Relaxed crystal structures

LiPdH3 (R-3c), relaxed in r2SCAN:
{"group": "R-3c", "cell": {"a": 4.91, "c": 12.043}, "sites": [["Li", "6a", 0, 0, 0.25], ["Pd", "6b", 0, 0, 0], ["H", "18e", 0.4741, 0, 0.25]]}

Li2Pd2H3 (P4/mmm), relaxed in r2SCAN:
{"group": "P4/mmm", "cell": {"a": 2.797, "c": 7.945}, "sites": [["Li", "1a", 0, 0, 0], ["Li", "1b", 0, 0, 0.5], ["Pd", "2h", 0.5, 0.5, 0.2469], ["H", "2g", 0, 0, 0.2562], ["H", "1c", 0.5, 0.5, 0]]}

Li2Pd2H3 (P4/mmm), relaxed in PBEsol:
{"group": "P4/mmm", "cell": {"a": 3.95, "c": 3.872}, "sites": [["Li", "2f", 0, 0.5, 0], ["Pd", "1b", 0, 0, 0.5], ["Pd", "1d", 0.5, 0.5, 0.5], ["H", "2e", 0, 0.5, 0.5], ["H", "1a", 0, 0, 0]]}

LiPdH2 (P4/mmm), no spin, relaxed in r2SCAN:
{"group": "P4/mmm", "cell": {"a": 3.471, "c": 2.944}, "sites": [["Li", "1a", 0, 0, 0], ["Pd", "1d", 0.5, 0.5, 0.5], ["H", "2e", 0, 0.5, 0.5]]}

LiAgH2 (Cmme), no spin, relaxed in r2SCAN:
{"group": "Cmme", "cell": {"a": 5.945, "b": 8.482, "c": 2.992}, "sites": [["Li", "4c", 0, 0, 0], ["Ag", "4f", 0.25, 0.25, 0.5], ["H", "4b", 0.25, 0, 0.5], ["H", "4g", 0, 0.25, 0.0571]]}

Li2Pd2H5 (P4/mmm), relaxed in PBEsol:
{"group": "P4/mmm", "cell": {"a": 3.467, "c": 6.275}, "sites": [["Li", "1a", 0, 0, 0], ["Li", "1b", 0, 0, 0.5], ["Pd", "2h", 0.5, 0.5, 0.275], ["H", "4i", 0, 0.5, 0.2861], ["H", "1c", 0.5, 0.5, 0]]}

Li2CuH4 (I4/mmm), relaxed in r2SCAN:
{"group": "I4/mmm", "cell": {"a": 3.348, "c": 10.047}, "sites": [["Cu", "2a", 0, 0, 0], ["Li", "4e", 0, 0, 0.3606], ["H", "4c", 0, 0.5, 0], ["H", "4e", 0, 0, 0.1654]]}

Li2PdH4 (Cmce), relaxed in r2SCAN:
{"group": "Cmce", "cell": {"a": 4.972, "b": 9.643, "c": 5.102}, "sites": [["Li", "8f", 0, 0.1398, 0.4655], ["Pd", "4a", 0, 0, 0], ["H", "8e", 0.25, 0.4778, 0.25], ["H", "8f", 0, 0.1709, 0.0655]]}

Li2PdH4 (I4/mmm), relaxed in PBEsol:
{"group": "I4/mmm", "cell": {"a": 3.764, "c": 8.006}, "sites": [["Pd", "2a", 0, 0, 0], ["Li", "4d", 0, 0.5, 0.25], ["H", "4c", 0, 0.5, 0], ["H", "4e", 0, 0, 0.2085]]}

Li3Pd2H7 (I4/mmm), relaxed in r2SCAN:
{"group": "I4/mmm", "cell": {"a": 3.604, "c": 15.31}, "sites": [["Pd", "4e", 0, 0, 0.1111], ["Li", "4d", 0, 0.5, 0.25], ["Li", "2b", 0, 0, 0.5], ["H", "2a", 0, 0, 0], ["H", "8g", 0, 0.5, 0.1072], ["H", "4e", 0, 0, 0.2251]]}
